Relaxed structures: Pm-3m SrTl(100) on C2/m Sc2Si2O7(110)

6 cells of SrTl(100) on 4 of Sc2Si2O7(110), with [01-2] along [001]; the film is strained by +4.6% and −2.7% in the plane and −0.4% along its normal. The learned potential PET-MAD placed the film on the substrate, for up to three pairs of terminations. DFT then relaxed up to 6 Å on each side of the interface, with the rest of the substrate held and the rest of the film rigid, and the same atoms of each slab alone.

The interface (112 O, 32 Sc, 32 Si, 18 Sr and 18 Tl atoms), relaxed in r2SCAN+rVV10:
212
Lattice="-9.362 0 0 -3.2479 -10.609 0 0 0 44.8" pbc="T T F"
O -8.326 -8.015 6.588
O -3.645 -8.015 6.588
O -9.042 -2.71 6.588
O -4.361 -2.71 6.588
O -9.983 -10.321 6.824
O -5.302 -10.321 6.824
O -10.7 -5.016 6.824
O -6.019 -5.016 6.824
Sc -6.902 -6.771 7.26
Sc -2.221 -6.771 7.26
Sc -7.619 -1.467 7.26
Sc -2.938 -1.467 7.26
Si -9.226 -9.041 7.47
Si -4.545 -9.041 7.47
Si -9.942 -3.736 7.47
Si -5.261 -3.736 7.47
O -10.332 -8.051 8.237
O -5.651 -8.051 8.237
O -6.368 -2.746 8.237
O -1.687 -2.746 8.237
O -8.26 -9.597 8.671
O -3.579 -9.597 8.671
O -8.976 -4.292 8.671
O -4.295 -4.292 8.671
O -7.542 -6.468 9.124
O -2.861 -6.468 9.124
O -8.259 -1.163 9.124
O -3.578 -1.163 9.124
Si -12.396 -10.588 9.815
Si -7.715 -10.588 9.815
Si -8.432 -5.284 9.815
Si -3.751 -5.284 9.815
Sc -10.814 -7.722 10.254
Sc -6.133 -7.722 10.254
Sc -6.849 -2.418 10.254
Sc -2.168 -2.418 10.254
O -9.694 -5.953 10.597
O -5.013 -5.953 10.597
O -5.73 -0.648 10.597
O -1.049 -0.648 10.597
O -11.479 -9.631 10.766
O -6.798 -9.631 10.766
O -7.514 -4.327 10.766
O -2.833 -4.327 10.766
O -9.417 -8.479 11.747
O -4.736 -8.479 11.747
O -7.269 -6.806 11.748
O -2.588 -6.806 11.748
O -10.133 -3.174 11.747
O -5.452 -3.174 11.747
O -7.986 -1.501 11.748
O -3.305 -1.501 11.748
Sc -10.079 -10.409 12.178
Sc -5.397 -10.409 12.178
Sc -10.795 -5.105 12.178
Sc -6.114 -5.105 12.178
Si -8.488 -7.451 12.611
Si -3.807 -7.451 12.611
Si -9.204 -2.147 12.611
Si -4.523 -2.147 12.611
O -9.417 -6.332 13.352
O -4.736 -6.332 13.352
O -5.452 -1.027 13.352
O -0.771 -1.027 13.352
O -7.738 -8.304 13.752
O -3.057 -8.304 13.752
O -8.455 -3 13.752
O -3.774 -3 13.752
O -10.74 -10.277 14.152
O -6.059 -10.277 14.152
O -6.776 -4.973 14.152
O -2.095 -4.973 14.152
Si -11.669 -9.158 14.893
Si -6.988 -9.158 14.893
Si -7.705 -3.853 14.893
Si -3.024 -3.853 14.893
Sc -10.079 -6.199 15.326
Sc -5.397 -6.199 15.326
Sc -6.114 -0.895 15.326
Sc -1.433 -0.895 15.326
O -8.207 -9.803 15.757
O -3.526 -9.803 15.757
O -10.74 -8.13 15.757
O -6.059 -8.13 15.757
O -8.923 -4.499 15.757
O -4.242 -4.499 15.757
O -6.776 -2.826 15.757
O -2.095 -2.826 15.757
O -8.7 -6.979 16.835
O -4.019 -6.979 16.835
O -6.553 -5.306 16.836
O -1.872 -5.306 16.836
O -9.417 -1.674 16.835
O -4.736 -1.674 16.835
O -7.269 -0.001 16.836
O -2.588 -0.001 16.836
Sc -9.362 -8.909 17.266
Sc -4.681 -8.909 17.266
Sc -10.079 -3.605 17.266
Sc -5.397 -3.605 17.266
Si -7.771 -5.952 17.699
Si -3.09 -5.952 17.699
Si -8.488 -0.647 17.699
Si -3.807 -0.647 17.699
O -7.984 -10.136 18.44
O -3.303 -10.136 18.44
O -8.7 -4.832 18.44
O -4.019 -4.832 18.44
O -7.022 -6.804 18.84
O -2.341 -6.804 18.84
O -7.738 -1.5 18.84
O -3.057 -1.5 18.84
O -10.024 -8.777 19.24
O -5.343 -8.777 19.24
O -6.059 -3.473 19.24
O -1.378 -3.473 19.24
Si -10.953 -7.657 19.981
Si -6.272 -7.657 19.981
Si -6.988 -2.353 19.981
Si -2.307 -2.353 19.981
Sc -8.646 -10.004 20.414
Sc -3.965 -10.004 20.414
Sc -9.362 -4.699 20.414
Sc -4.681 -4.699 20.414
O -7.479 -8.324 20.831
O -2.808 -8.305 20.837
O -8.197 -2.997 20.849
O -3.53 -2.989 20.847
O -5.34 -6.651 20.859
O -10.021 -6.648 20.855
O -6.052 -1.345 20.859
O -1.368 -1.338 20.851
O -7.981 -5.468 21.787
O -3.292 -5.461 21.816
O -8.674 -0.172 21.844
O -3.989 -0.188 21.889
O -9.742 -9.161 21.996
O -5.061 -9.166 22.028
O -5.791 -3.863 22.028
O -10.479 -3.818 21.971
Sc -8.592 -7.397 22.307
Sc -3.924 -7.391 22.345
Sc -9.325 -2.089 22.322
Sc -4.677 -2.09 22.364
Si -2.393 -4.466 22.743
Si -11.01 -9.808 22.786
Si -6.33 -9.809 22.819
Si -7.061 -4.552 22.776
O -11.901 -8.629 23.477
O -7.242 -8.639 23.49
O -7.949 -3.411 23.54
O -3.284 -3.32 23.491
O -6.523 -5.697 23.798
O -1.79 -5.466 23.861
O -7.221 -0.169 23.959
O -2.542 -0.099 24.054
O -9.087 -7.06 24.29
O -9.896 -1.789 24.313
O -4.315 -6.988 24.369
O -5.204 -1.738 24.415
Si -10.183 -6.072 24.99
Si -5.53 -6.097 25.026
Si -1.554 -0.778 25.143
Si -6.302 -0.759 25.171
Sc -3.095 -8.354 25.432
Sc -7.865 -8.305 25.401
Sc -8.722 -3.05 25.403
Sc -3.976 -3.033 25.423
O -5.103 -4.711 25.747
O -9.466 -4.885 25.822
O -3.905 -10.242 25.881
O -8.832 -10.095 25.91
O -6.302 -7.131 26.019
O -11.058 -7.01 25.974
O -2.444 -1.769 26.081
O -7.317 -1.683 26.072
Sr -6.357 -4.091 28.019
Sr -8.794 -0.536 28.038
Sr -10.471 -5.917 28.118
Sr -5.219 -7.718 28.287
Sr -8.581 -9.758 28.453
Sr -2.795 -2.232 28.528
Tl -9.222 -3.32 29.915
Tl -11.556 -8.5 30.018
Tl -7.796 -6.756 30.04
Tl -3.875 -5.079 30.061
Tl -5.482 -10.263 30.34
Tl -6 -1.675 30.308
Sr -8.444 -9.428 32.249
Sr -10.469 -5.9 32.191
Sr -6.774 -4.265 32.248
Sr -8.808 -0.648 32.184
Sr -4.766 -7.638 32.288
Sr -3.096 -2.431 32.289
Tl -5.562 -10.357 34.306
Tl -11.262 -8.588 34.306
Tl -7.6 -6.82 34.306
Tl -3.939 -5.052 34.306
Tl -9.639 -3.284 34.306
Tl -5.977 -1.516 34.306
Sr -8.413 -9.473 36.252
Sr -4.751 -7.705 36.252
Sr -10.451 -5.937 36.252
Sr -6.789 -4.169 36.252
Sr -3.127 -2.401 36.252
Sr -8.827 -0.633 36.252
Tl -5.562 -10.362 38.194
Tl -11.262 -8.594 38.194
Tl -7.6 -6.825 38.194
Tl -3.938 -5.057 38.194
Tl -9.638 -3.289 38.194
Tl -5.976 -1.521 38.194

The strained slab of Pm-3m SrTl(100) alone (18 Sr and 18 Tl atoms), relaxed in r2SCAN+rVV10:
36
Lattice="-9.362 0 0 -3.2479 -10.609 0 0 0 23.04" pbc="T T F"
Sr -10.437 -5.929 6.543
Sr -3.114 -2.391 6.54
Sr -8.808 -0.628 6.549
Sr -8.396 -9.463 6.553
Sr -4.737 -7.702 6.551
Sr -6.773 -4.164 6.551
Tl -5.539 -10.355 8.387
Tl -11.246 -8.579 8.38
Tl -7.59 -6.812 8.388
Tl -3.916 -5.043 8.374
Tl -9.629 -3.277 8.382
Tl -5.955 -1.51 8.379
Sr -8.393 -9.47 10.527
Sr -4.736 -7.696 10.525
Sr -10.433 -5.934 10.524
Sr -6.774 -4.161 10.525
Sr -3.111 -2.397 10.526
Sr -8.81 -0.625 10.524
Tl -5.545 -10.35 12.612
Tl -11.245 -8.582 12.612
Tl -7.583 -6.814 12.612
Tl -3.921 -5.045 12.612
Tl -9.621 -3.277 12.612
Tl -5.959 -1.509 12.612
Sr -8.395 -9.467 14.558
Sr -4.733 -7.699 14.558
Sr -10.433 -5.931 14.558
Sr -6.771 -4.162 14.558
Sr -3.109 -2.394 14.558
Sr -8.809 -0.626 14.558
Tl -5.545 -10.355 16.5
Tl -11.245 -8.587 16.5
Tl -7.583 -6.819 16.5
Tl -3.921 -5.05 16.5
Tl -9.621 -3.282 16.5
Tl -5.959 -1.514 16.5

The interface (112 O, 32 Sc, 32 Si, 18 Sr and 18 Tl atoms), relaxed in r2SCAN+rVV10:
212
Lattice="-9.362 0 0 -3.2479 -10.609 0 0 0 44.8" pbc="T T F"
O -8.326 -8.015 6.536
O -3.645 -8.015 6.536
O -9.042 -2.71 6.536
O -4.361 -2.71 6.536
O -9.983 -10.321 6.771
O -5.302 -10.321 6.771
O -10.7 -5.016 6.771
O -6.019 -5.016 6.771
Sc -6.902 -6.771 7.208
Sc -2.221 -6.771 7.208
Sc -7.619 -1.467 7.208
Sc -2.938 -1.467 7.208
Si -9.226 -9.041 7.417
Si -4.545 -9.041 7.417
Si -9.942 -3.736 7.417
Si -5.261 -3.736 7.417
O -10.332 -8.051 8.184
O -5.651 -8.051 8.184
O -6.368 -2.746 8.184
O -1.687 -2.746 8.184
O -8.26 -9.597 8.618
O -3.579 -9.597 8.618
O -8.976 -4.292 8.618
O -4.295 -4.292 8.618
O -7.542 -6.468 9.072
O -2.861 -6.468 9.072
O -8.259 -1.163 9.072
O -3.578 -1.163 9.072
Si -12.396 -10.588 9.763
Si -7.715 -10.588 9.763
Si -8.432 -5.284 9.763
Si -3.751 -5.284 9.763
Sc -10.814 -7.722 10.202
Sc -6.133 -7.722 10.202
Sc -6.849 -2.418 10.202
Sc -2.168 -2.418 10.202
O -9.694 -5.953 10.544
O -5.013 -5.953 10.544
O -5.73 -0.648 10.544
O -1.049 -0.648 10.544
O -11.479 -9.631 10.713
O -6.798 -9.631 10.713
O -7.514 -4.327 10.713
O -2.833 -4.327 10.713
O -9.417 -8.479 11.694
O -4.736 -8.479 11.694
O -7.269 -6.806 11.695
O -2.588 -6.806 11.695
O -10.133 -3.174 11.694
O -5.452 -3.174 11.694
O -7.986 -1.501 11.695
O -3.305 -1.501 11.695
Sc -10.079 -10.409 12.126
Sc -5.397 -10.409 12.126
Sc -10.795 -5.105 12.126
Sc -6.114 -5.105 12.126
Si -8.488 -7.451 12.559
Si -3.807 -7.451 12.559
Si -9.204 -2.147 12.559
Si -4.523 -2.147 12.559
O -9.417 -6.332 13.3
O -4.736 -6.332 13.3
O -5.452 -1.027 13.3
O -0.771 -1.027 13.3
O -7.738 -8.304 13.7
O -3.057 -8.304 13.7
O -8.455 -3 13.7
O -3.774 -3 13.7
O -10.74 -10.277 14.1
O -6.059 -10.277 14.1
O -6.776 -4.973 14.1
O -2.095 -4.973 14.1
Si -11.669 -9.158 14.84
Si -6.988 -9.158 14.84
Si -7.705 -3.853 14.84
Si -3.024 -3.853 14.84
Sc -10.079 -6.199 15.274
Sc -5.397 -6.199 15.274
Sc -6.114 -0.895 15.274
Sc -1.433 -0.895 15.274
O -8.207 -9.803 15.704
O -3.526 -9.803 15.704
O -10.74 -8.13 15.705
O -6.059 -8.13 15.705
O -8.923 -4.499 15.704
O -4.242 -4.499 15.704
O -6.776 -2.826 15.705
O -2.095 -2.826 15.705
O -8.7 -6.979 16.782
O -4.019 -6.979 16.782
O -6.553 -5.306 16.783
O -1.872 -5.306 16.783
O -9.417 -1.674 16.782
O -4.736 -1.674 16.782
O -7.269 -0.001 16.783
O -2.588 -0.001 16.783
Sc -9.362 -8.909 17.214
Sc -4.681 -8.909 17.214
Sc -10.079 -3.605 17.214
Sc -5.397 -3.605 17.214
Si -7.771 -5.952 17.647
Si -3.09 -5.952 17.647
Si -8.488 -0.647 17.647
Si -3.807 -0.647 17.647
O -7.984 -10.136 18.388
O -3.303 -10.136 18.388
O -8.7 -4.832 18.388
O -4.019 -4.832 18.388
O -7.022 -6.804 18.788
O -2.341 -6.804 18.788
O -7.738 -1.5 18.788
O -3.057 -1.5 18.788
O -10.024 -8.777 19.188
O -5.343 -8.777 19.188
O -6.059 -3.473 19.188
O -1.378 -3.473 19.188
Si -10.953 -7.657 19.928
Si -6.272 -7.657 19.928
Si -6.988 -2.353 19.928
Si -2.307 -2.353 19.928
Sc -8.646 -10.004 20.362
Sc -3.965 -10.004 20.362
Sc -9.362 -4.699 20.362
Sc -4.681 -4.699 20.362
O -7.482 -8.312 20.79
O -2.801 -8.292 20.804
O -10.013 -6.65 20.799
O -5.334 -6.646 20.801
O -8.199 -3.002 20.789
O -3.521 -2.998 20.796
O -6.049 -1.348 20.801
O -1.374 -1.345 20.803
O -8.698 -0.164 21.709
O -7.964 -5.477 21.751
O -3.3 -5.462 21.783
O -4.011 -0.163 21.76
O -5.069 -9.127 21.921
O -10.46 -3.845 21.943
O -9.745 -9.169 21.961
O -5.776 -3.857 21.963
Sc -8.6 -7.399 22.282
Sc -3.919 -7.396 22.311
Sc -9.303 -2.09 22.279
Sc -4.646 -2.092 22.291
Si -11.026 -9.854 22.699
Si -6.331 -9.803 22.691
Si -7.043 -4.545 22.727
Si -2.363 -4.51 22.727
O -11.909 -8.724 23.475
O -7.187 -8.66 23.468
O -7.928 -3.384 23.456
O -3.224 -3.34 23.478
O -7.273 -0.42 23.7
O -2.471 -0.253 23.743
O -6.497 -5.628 23.8
O -1.81 -5.569 23.811
O -9.076 -7.096 24.255
O -4.415 -7.105 24.35
O -9.851 -1.839 24.291
O -5.117 -1.773 24.308
Si -6.302 -0.814 24.948
Si -10.182 -6.111 24.982
Si -5.54 -6.098 25.031
Si -1.559 -0.784 24.954
Sc -7.9 -8.356 25.364
Sc -3.162 -8.343 25.411
Sc -8.606 -3.072 25.35
Sc -3.877 -3.006 25.377
O -8.934 -10.059 25.527
O -9.395 -4.865 25.63
O -4.841 -4.769 25.636
O -4.06 -10.189 25.736
O -11.055 -7.095 25.91
O -7.159 -1.78 25.928
O -6.429 -7.015 26.04
O -2.508 -1.594 25.986
Tl -1.465 -3.752 28.026
Sr -1.534 -0.344 28.049
Tl -8.077 -9.889 28.181
Tl -4.536 -4.432 28.215
Tl -7.499 -0.895 28.395
Tl -3.11 -7.987 28.506
Tl -9.591 -6.821 28.516
Sr -6.293 -7.21 28.55
Sr -8.118 -3.902 29.97
Sr -4.625 -1.938 30.356
Sr -10.262 -9.244 30.65
Sr -2.548 -5.575 30.659
Tl -6.938 -9.633 31.649
Tl -4.117 -8.466 31.633
Tl -1.427 -2.549 31.687
Tl -8.73 -6.59 32.066
Tl -5.608 -4.925 32.177
Tl -7.61 -1.421 32.236
Sr -9.924 -9.241 34.236
Sr -6.262 -7.473 34.236
Sr -2.6 -5.704 34.236
Sr -8.3 -3.936 34.236
Sr -4.638 -2.168 34.236
Sr -0.976 -0.4 34.236
Tl -7.073 -10.123 36.359
Tl -3.411 -8.354 36.359
Tl -9.111 -6.586 36.359
Tl -5.449 -4.818 36.359
Tl -1.787 -3.05 36.359
Tl -7.487 -1.282 36.359
Sr -9.926 -9.243 38.19
Sr -6.264 -7.474 38.19
Sr -2.602 -5.706 38.19
Sr -8.302 -3.938 38.19
Sr -4.64 -2.17 38.19
Sr -0.978 -0.402 38.19

The strained slab of Pm-3m SrTl(100) alone (18 Sr and 18 Tl atoms), relaxed in r2SCAN+rVV10:
36
Lattice="-9.362 0 0 -3.2479 -10.609 0 0 0 23.04" pbc="T T F"
Tl -8.717 -6.507 6.547
Tl -5.875 -5.12 6.545
Tl -6.699 -10.013 6.616
Tl -3.767 -8.765 6.597
Tl -1.568 -2.704 6.569
Tl -8.021 -1.42 6.591
Sr -2.63 -5.751 7.949
Sr -4.751 -2.221 8.025
Sr -9.936 -9.289 8.078
Sr -8.38 -3.972 8.716
Sr -6.27 -7.532 8.78
Sr -1.034 -0.442 8.887
Tl -3.164 -8.276 10.342
Tl -9.429 -6.714 10.34
Tl -5.217 -4.773 10.329
Tl -2.141 -3.226 10.323
Tl -7.394 -10.281 10.36
Tl -7.273 -1.25 10.363
Sr -9.974 -9.289 12.541
Sr -6.312 -7.52 12.541
Sr -2.65 -5.752 12.541
Sr -8.35 -3.984 12.541
Sr -4.688 -2.216 12.541
Sr -1.026 -0.448 12.541
Tl -7.124 -10.17 14.664
Tl -3.462 -8.402 14.664
Tl -9.162 -6.634 14.664
Tl -5.5 -4.866 14.664
Tl -1.838 -3.098 14.664
Tl -7.538 -1.329 14.664
Sr -9.977 -9.29 16.495
Sr -6.315 -7.522 16.495
Sr -2.653 -5.754 16.495
Sr -8.353 -3.986 16.495
Sr -4.691 -2.218 16.495
Sr -1.029 -0.45 16.495
